Relaxed surfaces of NiZnSb2Li2 (Pna21)

Miller indices refer to the conventional cell with roughly a = 7.4 Å, b = 8.6 Å, c = 6.9 Å. A slab's termination, or an adsorbate's site, needn't be the most stable one. Unless it was free, the lattice is the bulk crystal's, which may come from another functional.

A (100) slab (16 Li, 8 Ni, 16 Sb and 8 Zn atoms), relaxed in RPBE with the first 24 atoms held:
48
Lattice="6.9216 0 0 0 17.7277 0 0 0 21.8746" pbc="T T F"
Sb 2.507 5.433 9.589
Ni 6.85 5.545 9.641
Sb 2.507 14.297 9.589
Ni 6.85 14.409 9.641
Zn 6.83 1.114 9.67
Sb 2.735 1.207 9.746
Zn 6.83 9.978 9.67
Sb 2.735 10.071 9.746
Li 1.054 3.336 10.928
Li 1.032 7.746 10.887
Li 4.515 7.768 10.946
Li 1.054 12.2 10.928
Li 1.032 16.609 10.887
Li 4.515 16.632 10.946
Li 4.493 3.314 10.987
Li 4.493 12.177 10.987
Sb 6.196 5.639 12.129
Sb 6.196 14.503 12.129
Ni 3.389 1.113 12.233
Zn 3.369 5.546 12.204
Ni 3.389 9.977 12.233
Zn 3.369 14.41 12.204
Sb 5.967 1.001 12.285
Sb 5.967 9.865 12.285
Li 4.79 1.131 7.614
Li 4.634 5.533 7.611
Li 4.79 9.995 7.614
Li 4.634 14.397 7.611
Sb 6.29 7.661 8.282
Sb 6.29 16.525 8.282
Sb 6.055 3.422 8.446
Sb 6.055 12.286 8.446
Zn 3.499 7.757 8.551
Zn 3.499 16.62 8.551
Ni 3.548 3.325 8.702
Ni 3.548 12.189 8.702
Ni 0.087 7.757 13.173
Ni 0.087 16.621 13.173
Zn 0.038 3.325 13.324
Zn 0.038 12.188 13.324
Sb 2.594 7.854 13.428
Sb 2.594 16.718 13.428
Sb 2.829 3.229 13.593
Sb 2.829 12.093 13.593
Li 1.174 1.101 14.264
Li 1.329 5.563 14.26
Li 1.174 9.965 14.264
Li 1.329 14.427 14.26

A (100) slab (16 Li, 8 Ni, 16 Sb and 8 Zn atoms), relaxed in RPBE with the first 28 atoms held:
48
Lattice="6.9216 0 0 0 17.7277 0 0 0 21.8746" pbc="T T F"
Li 4.79 1.131 6.364
Li 4.634 5.533 6.361
Li 4.79 9.995 6.364
Li 4.634 14.397 6.361
Sb 6.29 7.661 7.032
Sb 6.29 16.525 7.032
Sb 6.055 3.422 7.196
Sb 6.055 12.286 7.196
Zn 3.499 7.757 7.301
Zn 3.499 16.62 7.301
Ni 3.548 3.325 7.452
Ni 3.548 12.189 7.452
Sb 2.507 5.433 8.339
Sb 2.507 14.297 8.339
Zn 6.83 1.114 8.42
Ni 6.85 5.545 8.391
Zn 6.83 9.978 8.42
Ni 6.85 14.409 8.391
Sb 2.735 1.207 8.496
Sb 2.735 10.071 8.496
Li 1.032 7.746 9.637
Li 1.032 16.609 9.637
Li 1.054 3.336 9.678
Li 4.493 3.314 9.737
Li 4.515 7.768 9.696
Li 1.054 12.2 9.678
Li 4.493 12.177 9.737
Li 4.515 16.632 9.696
Sb 6.177 5.629 10.904
Sb 6.177 14.493 10.904
Ni 3.171 1.108 11.047
Zn 3.334 5.539 11.046
Ni 3.171 9.972 11.047
Zn 3.334 14.403 11.046
Sb 5.778 1.052 11.197
Sb 5.778 9.916 11.197
Ni 6.907 7.786 11.91
Ni 6.907 16.65 11.91
Zn 6.911 3.323 12.109
Zn 6.911 12.187 12.109
Sb 2.488 7.836 12.237
Sb 2.488 16.7 12.237
Sb 2.741 3.228 12.415
Sb 2.741 12.092 12.415
Li 1.059 1.09 13.099
Li 1.219 5.576 13.079
Li 1.059 9.954 13.099
Li 1.219 14.44 13.079

A (100) slab with H added as an adsorbate (1 H, 16 Li, 8 Ni, 16 Sb and 8 Zn atoms), relaxed in RPBE with the first 28 atoms held:
49
Lattice="6.9216 0 0 0 17.7277 0 0 0 21.8746" pbc="T T F"
Li 4.79 1.131 6.364
Li 4.634 5.533 6.361
Li 4.79 9.995 6.364
Li 4.634 14.397 6.361
Sb 6.29 7.661 7.032
Sb 6.29 16.525 7.032
Sb 6.055 3.422 7.196
Sb 6.055 12.286 7.196
Zn 3.499 7.757 7.301
Zn 3.499 16.62 7.301
Ni 3.548 3.325 7.452
Ni 3.548 12.189 7.452
Sb 2.507 5.433 8.339
Sb 2.507 14.297 8.339
Zn 6.83 1.114 8.42
Ni 6.85 5.545 8.391
Zn 6.83 9.978 8.42
Ni 6.85 14.409 8.391
Sb 2.735 1.207 8.496
Sb 2.735 10.071 8.496
Li 1.032 7.746 9.637
Li 1.032 16.609 9.637
Li 1.054 3.336 9.678
Li 4.493 3.314 9.737
Li 4.515 7.768 9.696
Li 1.054 12.2 9.678
Li 4.493 12.177 9.737
Li 4.515 16.632 9.696
Sb 6.299 5.624 10.871
Sb 6.197 14.509 10.92
Ni 3.314 1.085 11.013
Zn 3.364 5.53 10.992
Sb 5.949 1.085 11.077
Ni 3.156 9.923 11.068
Zn 3.343 14.459 11.068
Sb 5.764 9.906 11.233
Ni 6.89 7.776 11.94
Ni 6.885 16.67 11.973
Zn 0.012 12.185 12.103
Sb 2.45 7.734 12.263
Sb 2.448 16.798 12.272
Sb 3.42 3.206 12.432
Sb 2.764 12.087 12.388
Zn 6.079 3.431 12.553
Li 1.164 1.581 12.977
Li 1.267 5.105 13.079
Li 1.101 9.935 13.097
Li 1.28 14.451 13.067
H 0.317 3.438 13.734

A (100) slab with H added as an adsorbate (1 H, 16 Li, 8 Ni, 16 Sb and 8 Zn atoms), relaxed in RPBE with the first 28 atoms held:
49
Lattice="6.9216 0 0 0 17.7277 0 0 0 21.8746" pbc="T T F"
Li 4.79 1.131 6.364
Li 4.634 5.533 6.361
Li 4.79 9.995 6.364
Li 4.634 14.397 6.361
Sb 6.29 7.661 7.032
Sb 6.29 16.525 7.032
Sb 6.055 3.422 7.196
Sb 6.055 12.286 7.196
Zn 3.499 7.757 7.301
Zn 3.499 16.62 7.301
Ni 3.548 3.325 7.452
Ni 3.548 12.189 7.452
Sb 2.507 5.433 8.339
Sb 2.507 14.297 8.339
Zn 6.83 1.114 8.42
Ni 6.85 5.545 8.391
Zn 6.83 9.978 8.42
Ni 6.85 14.409 8.391
Sb 2.735 1.207 8.496
Sb 2.735 10.071 8.496
Li 1.032 7.746 9.637
Li 1.032 16.609 9.637
Li 1.054 3.336 9.678
Li 4.493 3.314 9.737
Li 4.515 7.768 9.696
Li 1.054 12.2 9.678
Li 4.493 12.177 9.737
Li 4.515 16.632 9.696
Sb 6.188 5.665 10.918
Sb 6.174 14.482 10.908
Ni 3.192 1.102 11.044
Zn 3.357 5.497 11.026
Ni 3.173 9.959 11.033
Sb 5.792 9.866 11.143
Zn 3.326 14.392 11.051
Sb 5.794 1.06 11.186
Ni 6.892 16.644 11.914
Zn 0.008 3.346 12.088
Ni 0.059 7.774 12.096
Zn 6.904 12.149 12.082
Sb 2.633 7.815 12.205
Sb 2.477 16.694 12.225
Sb 2.754 3.224 12.416
Sb 2.725 12.084 12.415
Li 1.065 1.1 13.077
Li 1.22 5.61 13.115
Li 1.056 9.881 13.136
Li 1.213 14.421 13.071
H 0.283 8.166 13.552

A (100) slab (16 Li, 8 Ni, 16 Sb and 8 Zn atoms), relaxed in RPBE with the first 28 atoms held:
48
Lattice="6.9216 0 0 0 17.7277 0 0 0 21.8746" pbc="T T F"
Li 4.79 1.131 6.364
Li 4.634 5.533 6.361
Li 4.79 9.995 6.364
Li 4.634 14.397 6.361
Sb 6.29 7.661 7.032
Sb 6.29 16.525 7.032
Sb 6.055 3.422 7.196
Sb 6.055 12.286 7.196
Zn 3.499 7.757 7.301
Zn 3.499 16.62 7.301
Ni 3.548 3.325 7.452
Ni 3.548 12.189 7.452
Sb 2.507 5.433 8.339
Sb 2.507 14.297 8.339
Zn 6.83 1.114 8.42
Ni 6.85 5.545 8.391
Zn 6.83 9.978 8.42
Ni 6.85 14.409 8.391
Sb 2.735 1.207 8.496
Sb 2.735 10.071 8.496
Li 1.032 7.746 9.637
Li 1.032 16.609 9.637
Li 1.054 3.336 9.678
Li 4.493 3.314 9.737
Li 4.515 7.768 9.696
Li 1.054 12.2 9.678
Li 4.493 12.177 9.737
Li 4.515 16.632 9.696
Sb 6.248 5.663 10.867
Sb 6.204 14.511 10.922
Ni 3.281 1.102 11.016
Zn 3.355 5.545 10.996
Sb 5.883 1.013 11.096
Ni 3.182 9.954 11.059
Zn 3.36 14.437 11.056
Sb 5.789 9.908 11.219
Ni 0.012 7.787 11.932
Ni 0.025 16.656 11.962
Zn 0.02 12.192 12.101
Sb 2.504 7.793 12.248
Sb 2.513 16.761 12.251
Sb 3.153 3.235 12.447
Zn 5.868 3.423 12.402
Sb 2.772 12.1 12.4
Li 1.12 1.387 12.837
Li 1.246 5.344 12.945
Li 1.108 9.954 13.091
Li 1.282 14.451 13.069
